Orthorhombic Ra3BaO4 from first principles

Ra3BaO4 was derived from Ra3SrS4 (Cmmm; itself a constructed crystal) by replacing S by O, then replacing Sr by Ba.

Structure relaxed by r2SCAN in our DFT code. Relaxed separately: the hybrid HSE06 (VASP) and PBEsol (our DFT code).

Computing times, on virtual CPUs of a shared AMD EPYC server
Method | k-points | One run
r2SCAN (our DFT code) | 4×4×7 | 43 s on 1 CPU
PBEsol (our DFT code) | 4×4×7 | 38 s on 1 CPU
r2SCAN+D4 (our DFT code) | 4×4×7 | 27 s on 1 CPU
HSE06 (VASP) | 3×3×4 | not given
HISS+SOC (our DFT code) | 3×3×4 | 3.6 min on 8 CPUs
One run is the wall time to compute the 8-atom cell from scratch, at fixed geometry with those k-points, plus any analysis of its bands, orbitals and charges, which differs between methods. Semilocal runs correct the energies, forces and stresses of HSE06 (VASP) and HISS+SOC (our DFT code) for a coarse k-mesh, and a single run's time leaves them out.

Spin-orbit coupling is left out of the properties listed below, though the crystal holds Ra. A static permittivity above about 25 can be sensitive to the pseudopotential for Ba. Programs then differ by 10 to 40%, and two that agree can share an error. The HSE06 k-mesh is coarse, which can put its gap about 0.05 eV off.

Property | Method and value
Band gap (eV) | r2SCAN gives 2.22, HSE06 gives 3.12, PBEsol gives 1.67
Formation energy (eV/atom) | r2SCAN gives −2.581, HSE06 gives −2.413, PBEsol gives −2.411
Volume per atom (Å³) | r2SCAN gives 22.96, HSE06 gives 22.78, PBEsol gives 22.28
Mean static permittivity | r2SCAN gives 116.4
Bulk modulus (GPa) | PBEsol gives 71

In r2SCAN the gap is direct; the valence edge is mainly O p; the conduction edge is mainly Ra d.

At 0 K, r2SCAN finds no imaginary vibration at the zone centre, though PBEsol finds it unstable, with imaginary vibration at the zone centre (down to 47i cm⁻¹).

The crystal is orthorhombic (Cmmm). Its primitive cell in extended XYZ format, in Å:
8
Lattice="4.0208 -5.6835 0 4.0208 5.6835 0 0 0 4.0195" pbc="T T T"
O 2.049 0 2.01
O 5.992 0 2.01
O 4.021 -2.808 0
O 4.021 2.808 0
Ba 4.021 0 0
Ra 0 0 0
Ra 2.01 2.842 2.01
Ra 2.01 -2.842 2.01

Ba has 6 O at 2.81 to 2.82 Å; Ra has 6 O at 2.84 to 2.88 Å.